Triclinic MgAg2GeTe4 from first principles

MgAg2GeTe4 was derived from MgAg2GeTe4 (I-42m; itself a constructed crystal) by rearranging the Mg and Ag atoms into a pattern of space group P1.

HSE06: hybrid DFT (VASP), gave the structure
r2SCAN: meta-GGA DFT (VASP), relaxed for itself

Computing times, on virtual CPUs of a shared Intel Xeon server
Method | k-points | One run
HSE06 (VASP) | 2×2×2 | not given
r2SCAN (VASP) | 4×4×3 | not given
TPSS (VASP) | 4×4×3 | not given
TASK (GPAW) | 4×4×3 | 17 min on 8 CPUs
G0W0@r2SCAN (VASP) | 2×2×1 | not given
evGW0@r2SCAN (VASP) | 1×1×1 | not given
One run is the wall time to compute the 16-atom cell from scratch, at fixed geometry with those k-points, plus any analysis of its bands, orbitals and charges, which differs between methods. Semilocal runs correct the energies, forces and stresses of HSE06 (VASP) for a coarse k-mesh, and a single run's time leaves them out.

Spin-orbit coupling is left out of the properties listed below, though the crystal holds Te. The HSE06 k-mesh is coarse, which can put its gap about 0.05 eV off.

Band gap (eV): HSE06 gives 0.79, r2SCAN gives 0.27
Formation energy (eV/atom): HSE06 gives −0.369, r2SCAN gives −0.321
Volume per atom (Å³): HSE06 gives 32.07, r2SCAN gives 31.93

In HSE06 the valence edge is mainly Te p and Ag d; the conduction edge is mainly Te p, Te s and Ge s. The self-consistent evGW0@r2SCAN in the program VASP gives a band gap of 0.62 eV. PBEsol+D3 in the program GPAW disagrees on the band gap, giving 0.00 eV. PBEsol in the program VASP disagrees on the band gap, giving 0.00 eV. The hybrid M08-SO in the program VASP has no result, as it failed a test of convergence.

At 0 K, the machine-learned potential PET-OMAD-S finds no imaginary vibration at the zone centre. In HSE06 another ordering, of space group C2, lies 13 meV/atom lower.

The crystal is triclinic (P1). Its primitive cell in POSCAR format:
MgAg2GeTe4
1.0
-3.1755 3.1807 6.3066
3.1955 -3.1938 6.3235
6.3723 6.376 0.0035
Mg Ag Ge Te
2 4 2 8
Direct
0.9957 0.0013 0.9933
0.9996 0.5016 0.2536
0.5047 0.498 0.5031
0.5025 0.9974 0.7499
0.5051 0.0012 0.2498
0.996 0.4976 0.7516
0.5132 0.5007 0.9994
0.9866 0.9994 0.4999
0.1501 0.6113 0.0007
0.6359 0.1171 0.5006
0.121 0.118 0.2638
0.6203 0.6237 0.7645
0.6107 0.146 0.9987
0.1163 0.644 0.5031
0.6206 0.6246 0.2386
0.1217 0.1182 0.7292